Relaxed point defects in La4Ni3O10 (I4/mmm)

Each is one defect in a periodic cell, named by the atoms that it adds and removes. Nearby atoms may have rearranged, and its site needn't be the most stable one. Unless it was free, the lattice is the bulk crystal's, which may come from another functional.

One interstitial O atom (La16Ni12O41, net moment 4 μB), relaxed in r2SCAN with the lattice free:
69
Lattice="1.8789 -1.8717 -14.0748 -9.5647 1.8645 14.0517 -11.4364 11.4636 28.0937" pbc="T T T"
O -0.378 0.234 -6.087
Ni -3.897 0.012 -3.916
O -1.916 -0.031 -3.674
O -4.142 -0.122 -1.935
O -1.928 0.244 -0.293
O -4.093 1.947 -0.145
Ni -3.837 -0.004 -0.013
La -1.842 1.848 1.855
La -5.695 1.866 1.895
O -4.072 3.727 1.896
O -7.7 1.91 3.761
Ni -3.842 3.842 3.86
O -3.83 1.891 3.994
O -5.772 3.758 4.059
La -9.595 2.033 5.42
La -5.774 1.795 5.572
O -7.817 3.714 6.043
O -5.861 5.576 7.922
O -5.575 1.962 7.996
La -7.685 3.851 8.445
La -3.929 3.877 8.437
O -7.731 1.883 9.805
O -9.674 3.779 10.033
Ni -9.598 5.738 10.138
Ni -9.583 1.899 10.217
O -5.706 3.85 10.249
O -7.626 5.695 10.3
La -11.528 3.853 12.11
O -9.801 5.591 12.123
O -9.244 1.994 12.169
La -7.668 3.874 12.181
O -7.664 5.994 13.78
O -9.82 7.63 13.877
Ni -13.388 5.725 14.034
Ni -9.553 5.73 14.032
O -9.285 3.828 14.21
O -11.438 5.467 14.291
O -9.307 5.87 15.931
La -11.428 7.587 15.928
O -9.839 9.457 15.96
O -11.441 5.743 17.732
O -13.39 7.645 17.78
Ni -9.527 5.697 17.913
Ni -9.533 9.536 17.92
O -9.526 7.588 18.033
O -11.473 9.544 18.2
La -15.28 7.634 19.574
La -11.471 7.612 19.625
O -13.261 5.849 20.046
O -13.655 9.439 20.071
O -11.298 10.448 21.488
O -11.312 7.59 22.045
La -9.438 9.373 22.514
La -13.371 9.611 22.496
O -13.418 7.683 23.975
O -15.325 9.502 24.104
Ni -15.29 7.61 24.241
O -11.416 9.592 24.26
O -15.018 7.709 26.221
La -17.268 9.604 26.172
La -13.415 9.58 26.2
Ni -19.104 11.455 28.085
O -15.013 9.511 28.246
O -17.173 11.219 28.38
La -17.128 9.46 29.99
O -14.98 11.59 29.996
O -17.161 11.446 31.712
Ni -15.254 11.43 31.977
O -18.78 11.381 34.071

One O vacancy (La20Ni15O49, net moment 4.2 μB), relaxed in r2SCAN:
84
Lattice="-1.9137 -1.9137 13.9864 9.5686 5.7411 -13.9864 -1.9137 9.5686 -13.9864" pbc="T T T"
O 7.707 13.463 -24.288
La 5.773 13.474 -22.449
O 7.749 11.59 -21.965
O 5.728 13.357 -20.104
La 3.851 11.45 -19.57
La 7.7 11.526 -19.564
O 7.646 9.57 -18.105
O 1.939 11.484 -18.073
O 5.736 11.482 -17.962
Ni 5.757 9.572 -17.857
Ni 5.738 13.385 -17.888
La 7.628 7.628 -15.877
O 1.717 9.814 -15.86
O 5.999 9.762 -15.861
La 3.853 11.454 -15.889
O 5.739 13.384 -15.887
O 5.754 7.638 -14.189
O 3.849 9.589 -14.208
Ni 1.896 9.594 -13.979
Ni 5.764 9.594 -13.978
O -0.048 9.592 -13.702
O 5.765 11.534 -13.687
La 3.828 7.653 -12.188
O 5.557 5.914 -12.07
La 7.541 7.685 -12.082
O 2.114 9.4 -12.072
O 5.545 9.39 -12.07
La 3.798 11.376 -12.084
O 7.723 5.698 -10.308
O -0.067 9.624 -10.345
Ni 5.758 5.747 -10.099
Ni 1.895 9.573 -10.099
Ni 5.735 9.583 -10.101
O 3.827 5.709 -9.957
O 1.886 7.661 -9.968
O 5.767 7.655 -9.974
O 3.824 9.597 -9.928
La 3.818 7.635 -8.462
La -0.049 7.668 -8.447
O 1.833 5.615 -7.996
O 5.895 5.708 -7.975
O 1.722 9.637 -7.975
O 0.111 3.905 -6.059
O 3.763 3.993 -6.066
O 0.108 7.512 -6.058
O 3.679 7.574 -6.091
La 1.905 5.728 -5.565
La 5.717 5.697 -5.579
O 5.75 3.824 -3.97
O -1.922 7.641 -3.96
Ni -0.024 3.82 -3.87
Ni 3.835 3.818 -3.866
Ni 0.001 7.667 -3.868
O 1.908 3.817 -3.702
O -0.013 5.744 -3.714
O 3.844 5.74 -3.708
O 1.925 7.659 -3.704
La 1.881 1.94 -1.863
O -0.256 3.644 -1.874
O 4.021 3.586 -1.873
La 1.916 5.74 -1.909
La -1.883 5.773 -1.889
O 1.893 3.816 -0.209
O -0.013 5.763 -0.202
Ni -0.026 3.808 0.009
Ni 3.85 3.806 0.008
Ni 0 -0.002 0.068
O -0.015 1.863 0.278
O 3.821 1.915 0.263
O -1.916 3.826 0.279
O 5.792 3.808 0.295
La 1.944 2.023 1.908
O 0.184 4.003 1.916
La -1.803 5.718 1.906
Ni 0.001 0.001 3.627
O -0.052 1.847 3.696
O 3.826 1.919 3.785
O -1.916 3.829 3.756
Ni 0 3.815 3.88
La 1.868 1.846 5.534
La -1.851 1.915 5.533
O 0.051 -0.018 6.155
La -0.031 0.038 8.465
O -1.938 -0.017 10.04
